Relaxed surfaces of SrTl5TiVS8 (P21212)

Miller indices refer to the conventional cell with roughly a = 7.3 Å, b = 7.5 Å, c = 15.4 Å. A slab's termination, or an adsorbate's site, needn't be the most stable one. Unless it was free, the lattice is the bulk crystal's, which may come from another functional.

A (001) slab (16 S, 2 Sr, 2 Ti, 10 Tl and 2 V atoms), relaxed in r2SCAN+rVV10:
32
Lattice="7.3318 0 0 0 7.4994 0 0 0 29.5135" pbc="T T F"
S 2.521 1.326 7.702
S 4.811 6.173 7.702
Tl 0 0 8.521
V 3.666 0 8.897
Tl 3.666 3.75 9.144
Tl 0 3.75 9.392
S 5.025 1.194 10.134
S 2.307 6.306 10.134
S 1.523 2.702 11.672
S 5.808 4.798 11.672
Tl 0 0 12.135
Tl 3.666 0 12.618
Ti 0 3.75 12.978
Sr 3.666 3.75 13.554
S 6.185 2.238 14.227
S 1.146 5.261 14.227
S 2.52 1.512 15.286
S 4.812 5.988 15.286
Sr 0 0 15.959
Ti 3.666 0 16.535
Tl 0 3.75 16.896
Tl 3.666 3.75 17.378
S 5.189 1.048 17.842
S 2.143 6.451 17.842
S 1.359 2.556 19.38
S 5.973 4.943 19.38
Tl 3.666 0 20.121
Tl 0 0 20.369
V 0 3.75 20.617
Tl 3.666 3.75 20.993
S 6.187 2.424 21.811
S 1.145 5.076 21.811

A (012) slab (32 S, 4 Sr, 4 Ti, 20 Tl and 4 V atoms), relaxed in r2SCAN+rVV10 with the first 16 atoms held:
64
Lattice="7.3318 0 0 0 21.4519 0 0 0 25.9987" pbc="T T F"
S 5.22 14.472 11.899
S 4.998 3.832 11.973
S 1.128 9.234 12.184
S 1.129 20.062 12.344
Tl 0 1.66 12.483
Tl 0 12.113 12.749
Tl 3.666 1.202 12.93
Tl 3.666 11.921 12.937
Tl 0 6.431 13.062
Tl 0 17.15 13.068
Tl 3.666 6.239 13.25
Tl 3.666 16.692 13.516
S 4.794 19.742 13.655
S 4.794 9.118 13.815
S 1.332 14.52 14.026
S 1.554 3.88 14.099
Tl 3.93 1.285 8.038
Tl 0.346 11.633 8.047
Tl 0.306 1.11 8.137
Tl 3.964 11.932 8.097
S 4.96 14.594 8.327
S 4.689 4.049 8.455
S 1.308 9.093 8.672
S 1.573 20.109 8.756
Tl 7.173 4.422 9.927
Sr 0.008 15.21 9.948
S 5.799 0.088 10.148
S 6.02 10.854 10.232
S 2.197 13.043 10.165
Ti 3.74 14.743 10.21
S 2.345 2.217 10.266
V 3.618 3.988 10.297
S 6.218 17.922 10.32
S 6.158 7.31 10.41
V 7.317 9.097 10.36
Ti 0.021 19.868 10.36
S 2.469 5.76 10.556
Tl 3.593 8.843 10.558
S 2.532 16.631 10.587
Sr 3.661 19.393 10.798
Sr 7.327 20.411 15.2
S 6.198 1.721 15.412
Tl 7.259 9.509 15.44
S 6.135 12.592 15.443
V 3.651 9.255 15.639
S 2.492 11.042 15.589
Ti 3.687 19.936 15.639
S 2.552 0.43 15.678
V 7.284 14.364 15.701
S 6.011 16.135 15.732
Ti 0.074 3.609 15.789
S 5.863 5.309 15.834
S 2.354 7.498 15.767
S 2.134 18.264 15.851
Sr 3.674 3.142 16.05
Tl 3.507 13.93 16.072
S 5.238 19.695 17.242
S 4.974 9.259 17.327
S 1.023 14.303 17.544
S 1.295 3.758 17.672
Tl 0.298 6.42 17.902
Tl 3.972 17.242 17.862
Tl 4.012 6.719 17.952
Tl 0.264 17.067 17.961

A (010) slab (32 S, 4 Sr, 4 Ti, 20 Tl and 4 V atoms), relaxed in r2SCAN+rVV10 with the first 26 atoms held:
64
Lattice="7.3318 0 0 0 15.3369 0 0 0 29.6855" pbc="T T F"
S 1.554 10.782 11.927
Tl 3.666 1.406 12.968
V 0 1.859 12.968
Tl 3.666 5.012 12.968
Tl 0 5.653 12.968
Sr 3.666 8.851 12.968
Ti 0 9.516 12.968
Tl 3.666 13.062 12.968
Tl 0 13.331 12.968
S 5.778 10.782 14.009
S 6 3.103 14.122
S 1.128 0.612 14.3
S 1.129 8.242 14.486
S 4.794 7.095 15.199
S 4.794 14.725 15.385
S 2.334 12.234 15.564
S 2.112 4.555 15.676
Tl 3.666 2.006 16.718
Tl 0 2.275 16.718
Ti 3.666 5.821 16.718
Sr 0 6.486 16.718
Tl 3.666 9.684 16.718
Tl 0 10.325 16.718
V 3.666 13.477 16.718
Tl 0 13.931 16.718
S 5.22 4.555 17.759
S 4.874 7.116 7.864
S 4.691 14.822 7.914
S 2.424 12.163 8.144
S 2.069 4.594 8.227
Tl 7.319 13.997 9.002
Ti 3.688 5.788 9.215
Tl 3.954 9.526 9.224
V 3.717 13.468 9.227
Tl 3.545 1.901 9.285
Tl 7.253 2.357 9.34
Sr 7.311 6.365 9.318
Tl 0.297 10.342 9.385
S 5.235 4.438 10.278
S 5.22 12.293 10.314
S 2.522 14.664 10.595
S 2.562 7.144 10.712
S 6.216 8.219 11.481
S 6.207 0.606 11.644
S 1.324 3.113 11.804
S 4.99 12.224 17.881
S 2.541 14.731 18.041
S 2.55 7.118 18.204
S 6.228 8.193 18.973
S 6.188 0.673 19.09
S 1.555 3.044 19.371
S 1.57 10.899 19.408
Tl 3.962 4.995 20.301
Tl 3.587 12.98 20.346
Sr 3.645 8.972 20.368
Tl 7.211 13.436 20.401
V 0.051 1.869 20.458
Tl 0.288 5.811 20.462
Ti 0.022 9.549 20.47
Tl 3.653 1.34 20.683
S 6.09 3.174 21.541
S 5.735 10.743 21.458
S 1.025 0.515 21.771
S 1.208 8.221 21.822

A (013) slab (48 S, 6 Sr, 6 Ti, 30 Tl and 6 V atoms), relaxed in r2SCAN+rVV10 with the first 56 atoms held:
96
Lattice="7.3318 0 0 0 27.2284 0 0 0 31.0934" pbc="T T F"
Tl 0 8.165 11.924
Tl 3.666 8.013 12.146
S 4.794 10.948 12.134
Tl 0 3.373 12.296
S 2.112 20.295 12.252
S 6 18.193 12.577
S 1.129 0.356 12.76
Tl 3.666 3.013 12.825
V 0 16.539 12.954
S 6.203 14.735 13.235
Tl 3.666 16.283 13.329
S 1.554 5.869 13.444
S 5.22 22.016 13.425
Tl 0 11.601 13.54
S 2.538 13.149 13.634
V 3.666 11.346 13.915
Tl 0 24.872 14.044
S 4.794 0.3 14.109
S 2.334 9.692 14.292
S 5.778 7.589 14.617
Tl 3.666 24.511 14.573
S 1.128 16.937 14.736
Tl 0 19.871 14.723
Tl 3.666 19.72 14.945
Ti 0 6.016 15.076
S 6.203 4.044 15.274
Sr 0 1.211 15.468
S 1.332 22.482 15.501
Sr 3.666 5.642 15.625
S 4.998 11.599 15.592
S 2.537 2.809 15.819
Ti 3.666 0.837 16.017
Tl 0 14.361 16.148
Tl 3.666 14.21 16.371
S 4.794 17.144 16.358
Tl 0 9.57 16.52
S 2.112 26.492 16.477
S 6 24.389 16.801
S 1.129 6.553 16.984
Tl 3.666 9.209 17.049
V 0 22.735 17.178
S 6.203 20.932 17.459
S 5.22 0.984 17.65
Tl 3.666 22.48 17.553
S 1.554 12.065 17.668
Tl 0 17.798 17.764
S 2.538 19.346 17.859
V 3.666 17.542 18.139
Tl 0 3.84 18.268
S 4.794 6.496 18.333
S 2.334 15.888 18.517
Tl 3.666 3.479 18.797
S 5.778 13.786 18.841
Tl 0 26.068 18.947
S 1.128 23.133 18.96
Tl 3.666 25.916 19.169
S 4.65 4.867 7.778
Tl 3.927 2.061 7.977
Tl 0.296 1.825 8.073
Tl 7.23 5.227 9.179
S 1.562 26.867 9.232
S 2.369 6.899 9.514
V 3.596 5.181 9.606
S 4.815 21.407 9.946
S 2.354 3.41 9.995
S 5.799 1.382 10.306
Tl 0.308 18.626 10.281
Tl 3.866 18.708 10.372
Ti 0.01 26.999 10.853
S 5.05 5.445 11.201
S 6.201 25.096 11.167
S 1.36 16.296 11.306
Sr 7.268 22.326 11.342
Sr 3.646 26.568 11.384
S 2.462 23.867 11.706
Ti 3.662 21.937 11.79
Ti 7.328 12.144 19.303
S 6.128 10.214 19.388
Sr 7.312 7.513 19.71
Sr 3.602 11.755 19.752
S 5.026 17.785 19.788
S 1.384 1.407 19.893
S 2.536 8.985 19.926
Ti 3.676 7.082 20.241
Tl 0.2 15.373 20.721
S 2.133 5.471 20.787
Tl 3.974 15.456 20.813
S 6.02 3.442 21.098
S 1.149 12.674 21.147
V 7.262 1.672 21.487
S 6.035 27.182 21.58
Tl 3.564 1.626 21.914
S 5.228 7.215 21.861
Tl 3.962 5.027 23.021
Tl 0.261 4.791 23.117
S 0.984 1.986 23.316
